Relaxed structures: Fm-3m TbAs(100) on P63cm YInO3(10-10)

9 cells of TbAs(100) on 2 of YInO3(10-10), with [01-1] along [0001]; the film is strained by +1.6% and −0.7% in the plane and +0.1% along its normal. The learned potential PET-MAD placed the film on the substrate, for up to three pairs of terminations. DFT then relaxed up to 6 Å on each side of the interface, with the rest of the substrate held and the rest of the film rigid, and the same atoms of each slab alone.

The interface (36 As, 48 In, 144 O, 36 Tb and 48 Y atoms), relaxed in r2SCAN+rVV10:
312
Lattice="0 12.2627 0 -12.5506 0 0 0 0 44.8" pbc="T T F"
O -10.771 0.902 6.721
O -4.495 0.902 6.721
O -8.049 7.035 6.719
O -1.774 7.035 6.719
O -6.492 3.372 6.776
O -0.217 3.372 6.776
O -12.329 9.507 6.775
O -6.054 9.507 6.775
In -10.722 2.915 6.93
In -4.447 2.915 6.93
O -10.442 4.929 6.946
O -4.167 4.929 6.946
In -8.101 9.046 6.929
In -1.825 9.046 6.929
O -8.383 11.06 6.944
O -2.108 11.06 6.944
Y -6.346 5.663 7.019
Y -0.071 5.663 7.019
Y -12.478 11.796 7.019
Y -6.202 11.796 7.019
Y -9.397 0.065 8.56
Y -3.122 0.065 8.56
O -7.148 0.773 8.605
O -0.872 0.773 8.605
O -9.443 2.478 8.632
O -3.167 2.478 8.632
In -7.379 2.873 8.585
In -1.104 2.873 8.585
Y -9.428 6.197 8.56
Y -3.153 6.197 8.56
O -11.677 6.904 8.604
O -5.402 6.904 8.604
O -9.381 8.61 8.629
O -3.106 8.61 8.629
In -11.446 9.005 8.583
In -5.171 9.005 8.583
O -7.531 5.004 8.709
O -1.255 5.004 8.709
O -11.293 11.135 8.709
O -5.018 11.135 8.709
O -10.383 4.977 10.277
O -4.108 4.977 10.277
O -8.442 11.108 10.278
O -2.167 11.108 10.278
In -10.475 2.879 10.448
In -4.2 2.879 10.448
O -6.305 3.198 10.413
O -0.03 3.198 10.413
In -8.35 9.011 10.447
In -2.075 9.011 10.447
O -12.52 9.33 10.412
O -6.244 9.33 10.412
Y -6.281 5.757 10.482
Y -0.006 5.757 10.482
Y -12.545 11.888 10.482
Y -6.269 11.888 10.482
O -10.542 0.809 10.61
O -4.266 0.809 10.61
O -8.284 6.94 10.609
O -2.008 6.94 10.609
O -7.413 0.8 12.091
O -1.138 0.8 12.091
O -11.413 6.931 12.091
O -5.138 6.931 12.091
In -7.321 2.879 12.249
In -1.046 2.879 12.249
O -9.413 3.226 12.25
O -3.138 3.226 12.25
Y -9.413 5.758 12.25
Y -3.138 5.758 12.25
In -11.505 9.011 12.249
In -5.229 9.011 12.249
O -9.413 9.357 12.25
O -3.138 9.357 12.25
Y -9.413 11.889 12.25
Y -3.138 11.889 12.25
O -7.234 4.981 12.4
O -0.959 4.981 12.4
O -11.592 11.112 12.4
O -5.316 11.112 12.4
Y -6.275 0.061 14.061
Y 0 0.061 14.061
O -10.275 0.8 14.061
O -4 0.8 14.061
O -6.275 2.484 14.061
O 0 2.484 14.061
In -10.459 2.879 14.061
In -4.183 2.879 14.061
O -10.633 4.981 14.061
O -4.357 4.981 14.061
Y -6.275 6.193 14.061
Y 0 6.193 14.061
O -8.551 6.931 14.061
O -2.275 6.931 14.061
O -6.275 8.615 14.061
O 0 8.615 14.061
In -8.367 9.011 14.061
In -2.092 9.011 14.061
O -8.193 11.112 14.061
O -1.918 11.112 14.061
O -7.234 4.981 15.722
O -0.959 4.981 15.722
O -11.592 11.112 15.722
O -5.316 11.112 15.722
In -7.321 2.879 15.873
In -1.046 2.879 15.873
O -9.413 3.226 15.873
O -3.138 3.226 15.873
Y -9.413 5.758 15.873
Y -3.138 5.758 15.873
In -11.505 9.011 15.873
In -5.229 9.011 15.873
O -9.413 9.357 15.873
O -3.138 9.357 15.873
Y -9.413 11.889 15.873
Y -3.138 11.889 15.873
O -7.413 0.8 16.032
O -1.138 0.8 16.032
O -11.413 6.931 16.032
O -5.138 6.931 16.032
O -10.551 0.8 17.525
O -4.275 0.8 17.525
O -8.275 6.931 17.525
O -2 6.931 17.525
In -10.459 2.879 17.684
In -4.184 2.879 17.684
O -6.275 3.226 17.684
O 0 3.226 17.684
Y -6.275 5.758 17.684
Y 0 5.758 17.684
In -8.367 9.011 17.684
In -2.092 9.011 17.684
O -6.275 9.357 17.684
O 0 9.357 17.684
Y -6.275 11.889 17.684
Y 0 11.889 17.684
O -10.372 4.981 17.835
O -4.097 4.981 17.835
O -8.454 11.112 17.835
O -2.179 11.112 17.835
Y -9.413 0.061 19.496
Y -3.138 0.061 19.496
O -7.138 0.8 19.496
O -0.862 0.8 19.496
O -9.413 2.484 19.496
O -3.138 2.484 19.496
In -7.321 2.879 19.496
In -1.046 2.879 19.496
O -7.495 4.981 19.496
O -1.22 4.981 19.496
Y -9.413 6.193 19.496
Y -3.138 6.193 19.496
O -11.688 6.931 19.496
O -5.413 6.931 19.496
O -9.413 8.615 19.496
O -3.138 8.615 19.496
In -11.505 9.011 19.496
In -5.23 9.011 19.496
O -11.331 11.112 19.496
O -5.056 11.112 19.496
O -10.372 4.981 21.157
O -4.097 4.981 21.157
O -8.454 11.112 21.157
O -2.179 11.112 21.157
In -10.459 2.879 21.307
In -4.184 2.879 21.307
O -6.275 3.226 21.307
O 0 3.226 21.307
Y -6.275 5.758 21.307
Y 0 5.758 21.307
In -8.367 9.011 21.307
In -2.092 9.011 21.307
O -6.275 9.357 21.307
O 0 9.357 21.307
Y -6.275 11.889 21.307
Y 0 11.889 21.307
O -10.551 0.8 21.466
O -4.275 0.8 21.466
O -8.275 6.931 21.466
O -2 6.931 21.466
O -11.383 6.99 22.879
O -7.371 0.831 22.971
O -1.135 0.762 22.993
O -9.372 3.216 23.011
Y -9.405 5.748 23.029
Y -3.135 5.78 23.041
O -5.13 6.955 22.951
In -1.037 2.866 23.109
O -3.115 3.208 23.071
Y -9.395 11.881 23.071
Y -3.092 11.854 23.113
In -7.313 2.906 23.23
In -5.153 9.013 23.179
In -11.466 9.053 23.162
O -9.333 9.378 23.192
O -3.028 9.383 23.247
O -5.328 11.085 23.242
O -7.189 5.012 23.291
O -0.995 4.997 23.262
O -11.579 11.137 23.284
O -10.743 4.96 24.703
O -12.518 2.491 24.84
In -10.414 2.857 24.842
O -4.373 4.946 24.843
Y -12.493 6.305 24.828
O -8.559 6.995 24.849
Y -6.274 0.059 24.898
O -4.037 0.701 24.902
O -10.242 0.784 24.86
In -4.109 2.796 24.869
Y -6.272 6.134 24.942
O -2.216 6.953 24.9
O -8.168 11.183 24.882
Y -12.441 0.044 25.031
O -6.172 2.51 25.026
O -12.443 8.637 25.013
In -8.166 9.075 25.028
O -6.109 8.405 25.08
O -1.875 11.194 25.102
In -1.984 9.048 25.195
O -8.697 3.633 25.669
O -5.362 10.861 26.263
O -2.827 3.064 26.437
Y -2.852 5.427 26.364
Y -9.427 5.612 26.356
O -11.399 10.873 26.527
Y -3.425 11.707 26.601
Y -9.417 11.965 26.593
O -0.629 5.126 26.652
O -11.231 6.843 26.718
In -0.778 3.024 26.783
In -7.089 3.211 26.849
In -10.949 8.895 26.842
In -5.119 8.786 26.938
O -7.287 5.583 27.001
O -3.132 9.519 26.981
O -8.788 9.648 26.986
O -7.789 1.164 27.143
O -12.127 1.371 27.158
O -4.261 6.664 27.309
Tb -12.156 5.919 28.649
As -9.879 3.885 29.054
As -5.717 3.72 29.167
Tb -7.697 5.837 29.198
Tb -7.984 9.894 29.156
Tb -7.775 1.544 29.324
Tb -11.929 1.739 29.26
As -1.627 3.881 29.343
As -10.054 7.926 29.346
As -1.502 7.925 29.332
As -5.561 11.953 29.302
As -1.613 12.042 29.271
Tb -3.779 6.06 29.384
As -5.837 8.108 29.406
Tb -3.613 1.812 29.51
Tb -3.494 9.938 29.514
Tb -12.105 10.049 29.54
As -9.932 11.962 29.479
Tb -9.944 3.878 32.138
Tb -1.508 3.877 32.245
As -12.002 5.878 32.233
As -7.829 5.899 32.184
As -7.854 9.974 32.242
Tb -5.748 11.996 32.242
As -12.011 1.816 32.262
As -7.83 1.799 32.271
As -3.656 1.828 32.289
Tb -5.785 3.838 32.258
As -3.695 5.891 32.262
Tb -9.944 7.921 32.254
Tb -1.529 7.879 32.252
Tb -5.775 7.967 32.295
As -12.036 9.991 32.303
As -3.625 9.96 32.322
Tb -9.905 12.034 32.298
Tb -1.554 12.055 32.277
As -9.931 3.853 35.146
As -5.748 3.853 35.146
As -1.564 3.853 35.146
As -9.931 7.941 35.146
As -5.748 7.941 35.146
As -1.564 7.941 35.146
As -9.931 12.028 35.146
As -5.748 12.028 35.146
As -1.564 12.028 35.146
Tb -12.02 1.81 35.175
Tb -7.837 1.81 35.175
Tb -3.653 1.81 35.175
Tb -12.02 5.898 35.175
Tb -7.837 5.898 35.175
Tb -3.653 5.898 35.175
Tb -12.02 9.985 35.175
Tb -7.837 9.985 35.175
Tb -3.653 9.985 35.175
Tb -9.931 3.857 37.964
Tb -5.748 3.857 37.964
Tb -1.564 3.857 37.964
Tb -9.931 7.944 37.964
Tb -5.748 7.944 37.964
Tb -1.564 7.944 37.964
Tb -9.931 12.032 37.964
Tb -5.748 12.032 37.964
Tb -1.564 12.032 37.964
As -12.021 1.811 38.104
As -7.838 1.811 38.104
As -3.654 1.811 38.104
As -12.021 5.899 38.104
As -7.838 5.899 38.104
As -3.654 5.899 38.104
As -12.021 9.987 38.104
As -7.838 9.987 38.104
As -3.654 9.987 38.104

The strained slab of Fm-3m TbAs(100) alone (36 As and 36 Tb atoms), relaxed in r2SCAN+rVV10:
72
Lattice="0 12.2627 0 -12.5506 0 0 0 0 22.4" pbc="T T F"
As -9.913 3.858 6.808
As -5.73 3.858 6.808
As -1.546 3.859 6.808
As -9.913 7.945 6.808
As -5.73 7.946 6.808
As -1.546 7.946 6.808
As -9.913 12.034 6.808
As -5.729 12.033 6.807
As -1.546 12.034 6.808
Tb -12.007 1.816 6.952
Tb -7.823 1.815 6.952
Tb -3.64 1.816 6.952
Tb -12.006 5.903 6.952
Tb -7.823 5.903 6.952
Tb -3.641 5.904 6.953
Tb -12.007 9.992 6.953
Tb -7.823 9.991 6.952
Tb -3.638 9.991 6.952
Tb -9.913 3.857 9.734
Tb -5.73 3.856 9.734
Tb -1.546 3.857 9.734
Tb -9.913 7.944 9.734
Tb -5.729 7.944 9.734
Tb -1.546 7.944 9.734
Tb -9.913 12.032 9.733
Tb -5.729 12.031 9.733
Tb -1.546 12.032 9.734
As -12.006 1.813 9.774
As -7.823 1.813 9.774
As -3.639 1.813 9.774
As -12.006 5.9 9.774
As -7.823 5.9 9.774
As -3.639 5.9 9.774
As -12.006 9.988 9.774
As -7.822 9.988 9.773
As -3.639 9.988 9.774
As -9.913 3.854 12.634
As -5.729 3.854 12.634
As -1.546 3.854 12.634
As -9.913 7.941 12.634
As -5.729 7.941 12.634
As -1.546 7.941 12.634
As -9.913 12.029 12.634
As -5.729 12.029 12.634
As -1.546 12.029 12.634
Tb -12.002 1.81 12.664
Tb -7.819 1.81 12.664
Tb -3.635 1.81 12.664
Tb -12.002 5.898 12.664
Tb -7.819 5.898 12.664
Tb -3.635 5.898 12.664
Tb -12.002 9.986 12.664
Tb -7.819 9.986 12.664
Tb -3.635 9.986 12.664
Tb -9.913 3.857 15.453
Tb -5.73 3.857 15.453
Tb -1.546 3.857 15.453
Tb -9.913 7.945 15.453
Tb -5.73 7.945 15.453
Tb -1.546 7.945 15.453
Tb -9.913 12.032 15.453
Tb -5.73 12.032 15.453
Tb -1.546 12.032 15.453
As -12.003 1.812 15.592
As -7.819 1.812 15.592
As -3.636 1.812 15.592
As -12.003 5.899 15.592
As -7.819 5.899 15.592
As -3.636 5.899 15.592
As -12.003 9.987 15.592
As -7.819 9.987 15.592
As -3.636 9.987 15.592

The interface (36 As, 48 In, 144 O, 36 Tb and 48 Y atoms), relaxed in r2SCAN+rVV10:
312
Lattice="0 12.2627 0 -12.5506 0 0 0 0 44.8" pbc="T T F"
O -7.323 4.878 6.731
O -1.047 4.878 6.731
O -11.502 11.01 6.73
O -5.227 11.01 6.73
O -9.629 3.334 6.803
O -3.354 3.334 6.803
O -9.193 9.468 6.8
O -2.917 9.468 6.8
In -7.579 2.863 6.949
In -1.304 2.863 6.949
In -11.244 8.996 6.95
In -4.969 8.996 6.95
O -7.597 0.848 6.991
O -1.322 0.848 6.991
Y -9.419 5.629 7.045
Y -3.144 5.629 7.045
O -11.224 6.981 6.989
O -4.949 6.981 6.989
Y -9.405 11.763 7.045
Y -3.13 11.763 7.045
O -10.54 0.744 8.486
O -4.265 0.744 8.486
O -8.284 6.876 8.483
O -2.009 6.876 8.483
In -10.526 2.843 8.604
In -4.251 2.843 8.604
Y -6.281 5.746 8.592
Y -0.006 5.746 8.592
In -8.299 8.974 8.602
In -2.023 8.974 8.602
Y -12.545 11.876 8.592
Y -6.27 11.876 8.592
O -6.311 3.187 8.665
O -0.036 3.187 8.665
O -12.514 9.319 8.666
O -6.239 9.319 8.666
O -10.403 4.976 8.867
O -4.128 4.976 8.867
O -8.422 11.107 8.866
O -2.147 11.107 8.866
O -9.449 2.491 10.433
O -3.173 2.491 10.433
O -7.489 4.984 10.447
O -1.214 4.984 10.447
O -9.374 8.622 10.431
O -3.099 8.622 10.431
O -11.335 11.115 10.448
O -5.06 11.115 10.448
Y -9.41 0.08 10.498
Y -3.134 0.08 10.498
O -7.14 0.811 10.468
O -0.865 0.811 10.468
In -7.345 2.884 10.477
In -1.069 2.884 10.477
Y -9.416 6.211 10.498
Y -3.14 6.211 10.498
O -11.685 6.943 10.467
O -5.41 6.943 10.467
In -11.48 9.016 10.476
In -5.205 9.016 10.476
O -10.372 4.981 12.122
O -4.097 4.981 12.122
O -8.454 11.112 12.122
O -2.179 11.112 12.122
In -10.459 2.879 12.273
In -4.184 2.879 12.273
O -6.275 3.226 12.272
O 0 3.226 12.272
Y -6.275 5.758 12.272
Y 0 5.758 12.272
In -8.367 9.011 12.273
In -2.092 9.011 12.273
O -6.275 9.357 12.272
O 0 9.357 12.272
Y -6.275 11.889 12.272
Y 0 11.889 12.272
O -10.551 0.8 12.431
O -4.275 0.8 12.431
O -8.275 6.931 12.431
O -2 6.931 12.431
O -7.413 0.8 13.925
O -1.138 0.8 13.925
O -11.413 6.931 13.925
O -5.138 6.931 13.925
In -7.321 2.879 14.084
In -1.046 2.879 14.084
O -9.413 3.226 14.084
O -3.138 3.226 14.084
Y -9.413 5.758 14.084
Y -3.138 5.758 14.084
In -11.505 9.011 14.084
In -5.229 9.011 14.084
O -9.413 9.357 14.084
O -3.138 9.357 14.084
Y -9.413 11.889 14.084
Y -3.138 11.889 14.084
O -7.234 4.981 14.234
O -0.959 4.981 14.234
O -11.592 11.112 14.234
O -5.316 11.112 14.234
Y -6.275 0.061 15.895
Y 0 0.061 15.895
O -10.275 0.8 15.895
O -4 0.8 15.895
O -6.275 2.484 15.895
O 0 2.484 15.895
In -10.459 2.879 15.895
In -4.183 2.879 15.895
O -10.633 4.981 15.895
O -4.357 4.981 15.895
Y -6.275 6.193 15.895
Y 0 6.193 15.895
O -8.551 6.931 15.895
O -2.275 6.931 15.895
O -6.275 8.615 15.895
O 0 8.615 15.895
In -8.367 9.011 15.895
In -2.092 9.011 15.895
O -8.193 11.112 15.895
O -1.918 11.112 15.895
O -7.234 4.981 17.556
O -0.959 4.981 17.556
O -11.592 11.112 17.556
O -5.316 11.112 17.556
In -7.321 2.879 17.707
In -1.046 2.879 17.707
O -9.413 3.226 17.707
O -3.138 3.226 17.707
Y -9.413 5.758 17.707
Y -3.138 5.758 17.707
In -11.505 9.011 17.707
In -5.229 9.011 17.707
O -9.413 9.357 17.707
O -3.138 9.357 17.707
Y -9.413 11.889 17.707
Y -3.138 11.889 17.707
O -7.413 0.8 17.866
O -1.138 0.8 17.866
O -11.413 6.931 17.866
O -5.138 6.931 17.866
O -10.551 0.8 19.36
O -4.275 0.8 19.36
O -8.275 6.931 19.36
O -2 6.931 19.36
In -10.459 2.879 19.518
In -4.184 2.879 19.518
O -6.275 3.226 19.518
O 0 3.226 19.518
Y -6.275 5.758 19.518
Y 0 5.758 19.518
In -8.367 9.011 19.518
In -2.092 9.011 19.518
O -6.275 9.357 19.518
O 0 9.357 19.518
Y -6.275 11.889 19.518
Y 0 11.889 19.518
O -10.372 4.981 19.669
O -4.097 4.981 19.669
O -8.454 11.112 19.669
O -2.179 11.112 19.669
Y -9.413 0.061 21.33
Y -3.138 0.061 21.33
O -7.138 0.8 21.33
O -0.862 0.8 21.33
O -9.413 2.484 21.33
O -3.138 2.484 21.33
In -7.321 2.879 21.33
In -1.046 2.879 21.33
O -7.495 4.981 21.33
O -1.22 4.981 21.33
Y -9.413 6.193 21.33
Y -3.138 6.193 21.33
O -11.688 6.931 21.33
O -5.413 6.931 21.33
O -9.413 8.615 21.33
O -3.138 8.615 21.33
In -11.505 9.011 21.33
In -5.23 9.011 21.33
O -11.331 11.112 21.33
O -5.056 11.112 21.33
O -10.404 4.916 22.902
O -4.145 4.949 22.963
O -2.202 11.066 23.015
Y -6.282 5.704 23.071
Y -0.009 5.708 23.063
In -8.36 9.028 23.124
O -12.546 9.443 23.061
O -6.303 9.457 23.082
O -8.458 11.175 23.06
Y -6.279 11.935 23.11
Y -0.017 11.882 23.087
In -10.479 2.846 23.19
In -4.257 2.869 23.186
O -0.056 3.147 23.188
O -10.524 0.784 23.348
O -4.235 0.798 23.27
O -6.389 3.104 23.26
O -8.25 6.936 23.277
O -2.051 6.886 23.334
In -2.047 8.964 23.288
O -11.3 6.992 24.535
O -5.167 7.001 24.635
O -1.148 0.753 24.77
Y -9.463 5.716 24.857
In -11.467 9.098 24.851
In -5.278 9.103 24.878
O -9.379 9.404 24.894
O -7.472 0.772 25.027
In -1.24 2.842 24.981
O -3.241 3.467 24.996
O -7.305 4.982 25.029
Y -3.216 5.78 25.03
Y -9.448 11.88 25.032
Y -3.104 11.87 24.961
O -9.595 3.309 25.08
O -0.884 4.942 25.059
O -3.225 9.365 25.055
O -11.591 11.2 25.061
O -5.302 11.211 25.07
In -7.466 2.895 25.222
O -0.665 8.468 25.664
O -3.99 1.123 26.285
Y 0 6.474 26.327
Y -6.473 6.459 26.371
O -6.47 8.786 26.496
Y -12.52 0.081 26.641
Y -5.949 0.301 26.622
O -4.762 5.248 26.729
O -10.728 5.273 26.712
O -8.727 6.881 26.679
In -11.143 3.251 26.821
In -8.502 8.961 26.831
In -4.246 3.178 26.877
In -2.28 8.807 26.875
O -10.437 1.304 27.023
O -0.632 2.304 26.956
O -6.265 2.466 26.982
O -2.102 6.557 27.028
O -1.659 10.923 27.1
O -9.579 10.709 27.166
Tb -9.79 6.147 28.644
As -12.059 8.203 29.025
Tb -9.852 1.862 29.207
Tb -1.463 2.16 29.176
As -7.828 4.189 29.244
Tb -1.682 6.217 29.21
As -3.69 8.31 29.195
Tb -9.98 10.298 29.246
As -3.828 0.111 29.315
As -11.945 4.144 29.317
Tb -1.644 10.507 29.317
As -7.721 12.251 29.29
As -3.611 4.008 29.361
As -7.763 8.18 29.391
As -12.055 0.037 29.495
Tb -5.883 2.147 29.493
Tb -5.66 6.076 29.533
Tb -5.754 10.238 29.537
Tb -12.003 8.188 32.13
Tb -7.852 0.03 32.249
Tb -3.65 0.066 32.241
As -9.91 2.065 32.209
As -1.542 2.087 32.217
Tb -11.98 4.125 32.205
Tb -7.905 4.15 32.21
As -9.946 6.18 32.211
As -1.563 6.164 32.185
As -9.934 10.248 32.244
Tb -12.019 0.039 32.285
As -5.772 2.11 32.307
Tb -3.61 4.087 32.282
As -5.708 6.171 32.262
Tb -7.902 8.199 32.261
Tb -3.593 8.235 32.26
As -5.738 10.238 32.298
As -1.564 10.264 32.26
As -12.017 0.035 35.13
As -7.834 0.035 35.13
As -3.65 0.035 35.13
As -12.017 4.122 35.13
As -7.834 4.122 35.13
As -3.65 4.122 35.13
As -12.017 8.21 35.13
As -7.834 8.21 35.13
As -3.65 8.21 35.13
Tb -9.923 2.079 35.16
Tb -5.739 2.079 35.16
Tb -1.556 2.079 35.16
Tb -9.923 6.167 35.16
Tb -5.739 6.167 35.16
Tb -1.556 6.167 35.16
Tb -9.923 10.254 35.16
Tb -5.739 10.254 35.16
Tb -1.556 10.254 35.16
Tb -12.017 0.038 37.948
Tb -7.834 0.038 37.948
Tb -3.65 0.038 37.948
Tb -12.017 4.126 37.948
Tb -7.834 4.126 37.948
Tb -3.65 4.126 37.948
Tb -12.017 8.213 37.948
Tb -7.834 8.213 37.948
Tb -3.65 8.213 37.948
As -9.923 2.08 38.088
As -5.74 2.08 38.088
As -1.556 2.08 38.088
As -9.923 6.168 38.088
As -5.74 6.168 38.088
As -1.556 6.168 38.088
As -9.923 10.255 38.088
As -5.74 10.255 38.088
As -1.556 10.255 38.088
